Relaxed crystal structures

TiPtCu2 (I4/mmm), relaxed in r2SCAN:
{"group": "I4/mmm", "cell": {"a": 3.728, "c": 15.624}, "sites": [["Ti", "4e", 0, 0, 0.1265], ["Pt", "4e", 0, 0, 0.3755], ["Cu", "4c", 0, 0.5, 0], ["Cu", "4d", 0, 0.5, 0.25]]}

TiPtCu2 (Pmmn), relaxed in r2SCAN:
{"group": "Pmmn", "origin": 1, "cell": {"a": 5.224, "b": 4.426, "c": 4.68}, "sites": [["Ti", "2a", 0, 0, 0.6411], ["Pt", "2b", 0, 0.5, 0.3471], ["Cu", "4f", 0.2529, 0, 0.1425]]}

TiPtCu2 (Pmm2), relaxed in r2SCAN:
{"group": "Pmm2", "cell": {"a": 2.75, "b": 3.609, "c": 5.515}, "sites": [["Ti", "1a", 0, 0, 0], ["Pt", "1d", 0.5, 0.5, 0.2511], ["Cu", "1a", 0, 0, 0.5218], ["Cu", "1d", 0.5, 0.5, 0.7267]]}

TiPtCu2 (Pmn21), relaxed in r2SCAN:
{"group": "Pmn2_1", "cell": {"a": 4.426, "b": 4.608, "c": 5.277}, "sites": [["Ti", "2a", 0, 0.6566, 0], ["Pt", "2a", 0, 0.1701, 0.2537], ["Cu", "2a", 0, 0.6704, 0.5024], ["Cu", "2a", 0, 0.1629, 0.7498]]}

TiPtCu2 (Cm), relaxed in r2SCAN:
{"group": "Cm", "cell": {"a": 8.628, "b": 3.335, "c": 75.989, "beta": 87.9}, "sites": [["Ti", "2a", 0.2822, 0, 0.013], ["Ti", "2a", 0.1376, 0, 0.0518], ["Ti", "2a", 0.9879, 0, 0.0911], ["Ti", "2a", 0.8386, 0, 0.1305], ["Ti", "2a", 0.6901, 0, 0.1699], ["Ti", "2a", 0.5413, 0, 0.2093], ["Ti", "2a", 0.3923, 0, 0.2487], ["Ti", "2a", 0.2435, 0, 0.2881], ["Ti", "2a", 0.0946, 0, 0.3276], ["Ti", "2a", 0.9457, 0, 0.367], ["Ti", "2a", 0.7968, 0, 0.4064], ["Ti", "2a", 0.648, 0, 0.4458], ["Ti", "2a", 0.4991, 0, 0.4852], ["Ti", "2a", 0.3502, 0, 0.5246], ["Ti", "2a", 0.2014, 0, 0.564], ["Ti", "2a", 0.0527, 0, 0.6034], ["Ti", "2a", 0.9035, 0, 0.6428], ["Ti", "2a", 0.7539, 0, 0.6823], ["Ti", "2a", 0.6056, 0, 0.7217], ["Ti", "2a", 0.4593, 0, 0.7612], ["Pt", "2a", 0.5743, 0, 0.0252], ["Pt", "2a", 0.4275, 0, 0.0648], ["Pt", "2a", 0.2774, 0, 0.1045], ["Pt", "2a", 0.1276, 0, 0.144], ["Pt", "2a", 0.9793, 0, 0.1833], ["Pt", "2a", 0.8306, 0, 0.2227], ["Pt", "2a", 0.6816, 0, 0.2621], ["Pt", "2a", 0.5327, 0, 0.3015], ["Pt", "2a", 0.3839, 0, 0.3409], ["Pt", "2a", 0.235, 0, 0.3804], ["Pt", "2a", 0.0861, 0, 0.4198], ["Pt", "2a", 0.9372, 0, 0.4592], ["Pt", "2a", 0.7883, 0, 0.4986], ["Pt", "2a", 0.6394, 0, 0.538], ["Pt", "2a", 0.4906, 0, 0.5774], ["Pt", "2a", 0.3419, 0, 0.6168], ["Pt", "2a", 0.1928, 0, 0.6562], ["Pt", "2a", 0.0433, 0, 0.6958], ["Pt", "2a", 0.8952, 0, 0.7352], ["Pt", "2a", 0.7492, 0, 0.773], ["Cu", "2a", -0.0106, 0, -0.0004], ["Cu", "2a", 0.8555, 0, 0.0388], ["Cu", "2a", 0.7076, 0, 0.078], ["Cu", "2a", 0.5578, 0, 0.1175], ["Cu", "2a", 0.4085, 0, 0.1569], ["Cu", "2a", 0.2599, 0, 0.1963], ["Cu", "2a", 0.1111, 0, 0.2357], ["Cu", "2a", 0.9622, 0, 0.2751], ["Cu", "2a", 0.8133, 0, 0.3145], ["Cu", "2a", 0.6645, 0, 0.354], ["Cu", "2a", 0.5156, 0, 0.3934], ["Cu", "2a", 0.3667, 0, 0.4328], ["Cu", "2a", 0.2178, 0, 0.4722], ["Cu", "2a", 0.0689, 0, 0.5116], ["Cu", "2a", 0.9201, 0, 0.551], ["Cu", "2a", 0.7713, 0, 0.5904], ["Cu", "2a", 0.6224, 0, 0.6298], ["Cu", "2a", 0.4731, 0, 0.6693], ["Cu", "2a", 0.3242, 0, 0.7087], ["Cu", "2a", 0.1762, 0, 0.7478], ["Cu", "2a", 0.0398, 0, 0.7867], ["Cu", "2a", 0.3411, 0, 0.797], ["Cu", "2a", 0.6414, 0, 0.8076], ["Cu", "2a", 0.9365, 0, 0.8183], ["Cu", "2a", 0.2346, 0, 0.8291], ["Cu", "2a", 0.5312, 0, 0.8394], ["Cu", "2a", 0.8285, 0, 0.8504], ["Cu", "2a", 0.1244, 0, 0.8609], ["Cu", "2a", 0.423, 0, 0.8716], ["Cu", "2a", 0.719, 0, 0.8822], ["Cu", "2a", 0.0169, 0, 0.893], ["Cu", "2a", 0.3137, 0, 0.9034], ["Cu", "2a", 0.6114, 0, 0.9143], ["Cu", "2a", 0.9074, 0, 0.9249], ["Cu", "2a", 0.2053, 0, 0.9356], ["Cu", "2a", 0.501, 0, 0.9461], ["Cu", "2a", 0.7985, 0, 0.957], ["Cu", "2a", 0.0944, 0, 0.9674], ["Cu", "2a", 0.3923, 0, 0.9784], ["Cu", "2a", 0.6923, 0, 0.9889]]}

TiPtCu2 (Pnma), relaxed in r2SCAN:
{"group": "Pnma", "cell": {"a": 9.281, "b": 4.399, "c": 5.281}, "sites": [["Ti", "4c", 0.0783, 0.25, 0.7687], ["Pt", "4c", 0.8321, 0.25, -0.0031], ["Cu", "4c", 0.0829, 0.25, 0.2688], ["Cu", "4c", 0.8361, 0.25, 0.4942]]}

TiPtCu2 (I-4m2), relaxed in r2SCAN:
{"group": "I-4m2", "cell": {"a": 3.782, "c": 7.532}, "sites": [["Ti", "2a", 0, 0, 0], ["Cu", "2b", 0, 0, 0.5], ["Pt", "2c", 0, 0.5, 0.25], ["Cu", "2d", 0, 0.5, 0.75]]}

TiPtCu2 (P21/m), relaxed in r2SCAN:
{"group": "P2_1/m", "cell": {"a": 10.615, "b": 4.435, "c": 4.626, "beta": 88.06}, "sites": [["Ti", "2e", 0.0017, 0.25, 0.2235], ["Pt", "2e", 0.1226, 0.25, 0.7012], ["Cu", "2e", 0.2516, 0.25, 0.1845], ["Ti", "2e", 0.3819, 0.25, 0.6739], ["Pt", "2e", 0.5013, 0.25, 0.1821], ["Cu", "2e", 0.6355, 0.25, 0.6751], ["Cu", "2e", 0.7499, 0.25, 0.1693], ["Cu", "2e", 0.8623, 0.25, 0.6872]]}

TiPtCu2 (P21/m), relaxed in r2SCAN:
{"group": "P2_1/m", "cell": {"a": 5.263, "b": 4.458, "c": 4.636, "beta": 89.47}, "sites": [["Pt", "2e", 0.0057, 0.25, 0.1776], ["Cu", "2e", 0.28, 0.25, 0.6724], ["Cu", "2e", 0.5023, 0.25, 0.1649], ["Ti", "2e", 0.7712, 0.25, 0.655]]}

TiPtCu2 (P21/m), relaxed in r2SCAN:
{"group": "P2_1/m", "cell": {"a": 5.449, "b": 4.44, "c": 4.566, "beta": 87.93}, "sites": [["Ti", "2e", 0.0055, 0.25, 0.2313], ["Pt", "2e", 0.2329, 0.25, 0.7109], ["Cu", "2e", 0.5035, 0.25, 0.1924], ["Cu", "2e", 0.7094, 0.25, 0.6957]]}

TiIrCu2 (Pnma), relaxed in r2SCAN:
{"group": "Pnma", "cell": {"a": 9.349, "b": 4.303, "c": 5.262}, "sites": [["Ti", "4c", 0.0781, 0.25, 0.7788], ["Ir", "4c", 0.8312, 0.25, -0.0073], ["Cu", "4c", 0.0873, 0.25, 0.272], ["Cu", "4c", 0.8374, 0.25, 0.4941]]}

TiPtCu2 (P42/mnm), relaxed in r2SCAN:
{"group": "P4_2/mnm", "cell": {"a": 7.758, "c": 3.579}, "sites": [["Ti", "4f", 0.1321, 0.1321, 0], ["Pt", "4f", 0.3717, 0.3717, 0], ["Cu", "8i", 0.1166, 0.6167, 0]]}

TiPtCu2 (Pm), relaxed in r2SCAN:
{"group": "Pm", "cell": {"a": 7.769, "b": 3.581, "c": 7.761, "beta": 90.43}, "sites": [["Ti", "1a", 0.1321, 0, 0.1321], ["Ti", "1a", 0.8634, 0, 0.8636], ["Ti", "1b", 0.3644, 0.5, 0.6288], ["Ti", "1b", 0.6342, 0.5, 0.3632], ["Cu", "1a", 0.3853, 0, 0.36], ["Pt", "1a", 0.6163, 0, 0.6163], ["Pt", "1b", 0.1255, 0.5, 0.8702], ["Pt", "1b", 0.8641, 0.5, 0.1181], ["Cu", "1a", 0.1135, 0, 0.6224], ["Cu", "1a", 0.8831, 0, 0.3789], ["Cu", "1a", 0.6128, 0, 0.1124], ["Cu", "1a", 0.3793, 0, 0.881], ["Cu", "1b", 0.8812, 0.5, 0.6112], ["Pt", "1b", 0.1392, 0.5, 0.3746], ["Cu", "1b", 0.3844, 0.5, 0.1197], ["Cu", "1b", 0.6113, 0.5, 0.8771]]}
